Relaxed structures from a DFT study of a free-standing (011) film of 8 cation layers cut from non-polar orthorhombic (Pbcn) ZrO2; indexed on a 5.0 × 5.6 × 5.2 Å cell, bare

They can include metastable forms, forms that only their symmetry keeps from distorting, and reference structures, such as a clean host or a free molecule. Many lattices were held, and may come from another functional. Learned potentials proposed many of the starting structures, and made any amorphous part.

A film (32 O and 16 Zr atoms), relaxed in r2SCAN+rVV10:
48
Lattice="5.0287 0 0 0 7.6415 0 0 0 27.8" pbc="T T F"
O 0.833 7.402 7.012
O 3.502 2.726 7.251
O 1.09 4.051 7.606
Zr 4.743 1.32 7.778
Zr 0.066 5.741 7.806
O 3.567 7.309 8.005
Zr 2.486 3.418 8.89
O 1.198 1.616 9.171
O 3.802 4.899 9.238
O 1.047 6.101 9.523
Zr 2.425 7.603 9.642
O 3.733 1.748 9.694
O 1.373 3.676 10.829
O 3.682 6.952 11.052
Zr 0.186 2.012 11.238
Zr 4.947 5.365 11.198
O 1.377 0.354 11.465
O 3.963 3.693 11.684
O 1.287 5.595 12.738
O 3.971 1.32 12.795
Zr 2.685 7.45 12.986
Zr 2.467 3.911 13.083
O 1.218 2.348 13.167
O 3.799 5.73 13.28
O 1.285 7.582 14.517
O 3.733 3.323 14.631
Zr 4.982 1.759 14.715
Zr 0.17 5.862 14.81
O 1.458 4.352 15.003
O 3.801 0.076 15.059
O 1.451 1.978 16.113
O 3.891 5.319 16.333
Zr 2.435 0.306 16.601
Zr 2.704 3.659 16.559
O 1.168 6.362 16.746
O 3.891 1.993 16.968
O 1.221 3.924 18.101
Zr 4.942 5.708 18.155
O 3.565 7.211 18.276
O 1.295 0.777 18.559
O 3.715 4.055 18.626
Zr 5.004 2.254 18.906
O 1.055 6.008 19.791
Zr 2.23 4.355 20.018
Zr 2.584 7.574 19.993
O 3.612 1.62 20.193
O 0.993 2.946 20.545
O 3.348 5.912 20.788

A film (32 O and 16 Zr atoms), relaxed in r2SCAN+rVV10:
48
Lattice="5.0287 0 0 0 7.6415 0 0 0 27.7" pbc="T T F"
O 0.841 7.407 6.978
O 3.498 2.73 7.206
O 1.084 4.049 7.562
Zr 4.744 1.327 7.733
Zr 0.068 5.745 7.763
O 3.571 7.313 7.957
Zr 2.485 3.423 8.845
O 1.198 1.62 9.128
O 3.801 4.904 9.192
O 1.053 6.096 9.479
O 3.733 1.752 9.646
Zr 2.424 7.606 9.591
O 1.377 3.676 10.789
O 3.682 6.958 11.001
Zr 0.185 2.012 11.193
Zr 4.946 5.369 11.152
O 1.374 0.351 11.415
O 3.965 3.695 11.634
O 3.968 1.323 12.748
O 1.284 5.596 12.691
Zr 2.682 7.452 12.937
Zr 2.463 3.91 13.029
O 1.218 2.343 13.121
O 3.796 5.732 13.229
O 1.283 7.58 14.47
O 3.734 3.328 14.578
Zr 4.979 1.76 14.671
Zr 0.167 5.86 14.76
O 3.8 0.075 15.007
O 1.455 4.349 14.951
O 1.454 1.976 16.063
O 3.888 5.322 16.284
Zr 2.434 0.301 16.548
Zr 2.704 3.658 16.504
O 1.167 6.357 16.697
O 3.896 1.993 16.908
O 1.221 3.919 18.05
Zr 4.941 5.705 18.107
O 3.571 7.216 18.222
O 1.295 0.772 18.507
O 3.715 4.05 18.569
Zr 5.004 2.249 18.852
O 1.06 6.003 19.74
Zr 2.587 7.57 19.937
Zr 2.233 4.347 19.964
O 3.606 1.623 20.138
O 0.99 2.943 20.492
O 3.359 5.906 20.722
